Relaxed structures: Pm-3m LaB6(111) on R-3m Ba3As2O8(0001)

1 cell of LaB6(111) on 1 of Ba3As2O8(0001), with [1-10] along [1-210]; the film is strained by −1.9% and −1.9% in the plane and +1.3% along its normal. The learned potential PET-MAD placed the film on the substrate, for up to three pairs of terminations. DFT then relaxed up to 6 Å on each side of the interface, with the rest of the substrate held and the rest of the film rigid, and the same atoms of each slab alone.

The interface (6 As, 30 B, 9 Ba, 5 La and 24 O atoms), relaxed in r2SCAN+rVV10:
74
Lattice="5.7519 0 0 -2.8759 4.9813 0 0 0 46.08" pbc="T T F"
Ba -2.872 4.979 6.985
O 2.861 0.076 7.412
O 4.256 2.444 7.42
O 1.511 2.469 7.423
As 2.876 1.66 8.013
O 2.876 4.978 9.441
Ba 0.002 3.325 9.499
O 2.876 1.651 9.709
As 0 0 11.134
O 0 1.603 11.69
O -1.488 4.18 11.69
O 1.488 4.18 11.69
Ba 2.876 1.66 12.258
Ba 0 3.321 13.905
O 1.388 0.801 14.473
O 4.364 0.801 14.473
O 2.876 3.378 14.473
As 0 0 15.053
O 0 3.321 16.484
Ba 2.876 1.66 16.616
O 0 0 16.747
As 0 3.321 18.178
O -1.388 2.519 18.758
O 1.388 2.519 18.758
O 0 4.924 18.758
Ba 0 0 19.326
Ba 2.876 1.66 20.973
O -0.019 1.738 21.461
O 1.361 4.13 21.46
O -1.408 4.135 21.601
As 0.002 3.32 22.073
Ba 5.609 0.083 23.684
O 3.221 1.465 23.662
O 0.156 3.233 23.743
As 2.787 1.714 25.282
O 1.334 0.958 25.65
O 2.713 3.349 25.652
Ba -0.019 3.334 26.279
O 3.947 1.044 26.366
B 0.673 0.54 28.63
B 2.749 4.138 28.63
B -1.409 4.138 28.74
La 3.575 1.262 28.962
B 0.689 1.938 29.455
B -0.186 3.432 29.522
B 1.545 3.426 29.455
B -0.159 2.403 30.934
B 1.584 2.415 30.913
B 0.715 3.926 30.935
La -2.171 4.58 31.486
B 2.713 1.764 31.936
B 3.581 0.248 31.952
B 4.461 1.757 31.951
B 2.698 0.764 33.38
B 4.445 0.751 33.387
B 3.584 2.272 33.379
La 0.701 2.923 33.901
B 1.549 0.113 34.385
B 5.582 0.081 34.386
B 3.597 3.592 34.383
B 0.695 0.604 35.836
B -1.307 4.086 35.838
B 2.709 4.079 35.837
La 3.579 1.259 36.306
B 0.697 1.93 36.833
B -0.159 3.422 36.836
B 1.561 3.417 36.834
B -0.15 2.432 38.314
B 1.552 2.429 38.312
B 0.702 3.901 38.318
La -2.18 4.58 38.67
B 3.58 0.337 39.095
B 2.776 1.72 39.092
B 4.379 1.723 39.098

The strained slab of Pm-3m LaB6(111) alone (30 B and 5 La atoms), relaxed in r2SCAN+rVV10:
35
Lattice="5.7519 0 0 -2.8759 4.9813 0 0 0 24" pbc="T T F"
B 0.67 0.55 6.746
B -1.404 4.139 6.749
B 2.741 4.142 6.746
La 3.544 1.284 7.22
B 0.671 1.946 7.582
B -0.196 3.442 7.585
B 1.533 3.443 7.582
B -0.202 2.437 9.039
B 1.544 2.442 9.04
B 0.667 3.951 9.039
La -2.207 4.604 9.591
B 3.541 0.272 10.062
B 2.67 1.792 10.062
B 4.423 1.785 10.062
B 2.664 0.787 11.496
B 4.412 0.774 11.496
B 3.551 2.295 11.495
La 0.666 2.946 12.012
B 1.515 0.137 12.496
B 5.548 0.104 12.497
B 3.563 3.616 12.493
B 0.661 0.627 13.947
B -1.341 4.109 13.949
B 2.675 4.102 13.948
La 3.545 1.282 14.417
B 0.663 1.953 14.944
B -0.193 3.445 14.947
B 1.527 3.44 14.945
B -0.184 2.455 16.425
B 1.518 2.452 16.424
B 0.668 3.924 16.429
La -2.215 4.604 16.781
B 3.546 0.36 17.206
B 2.742 1.744 17.203
B 4.345 1.746 17.209
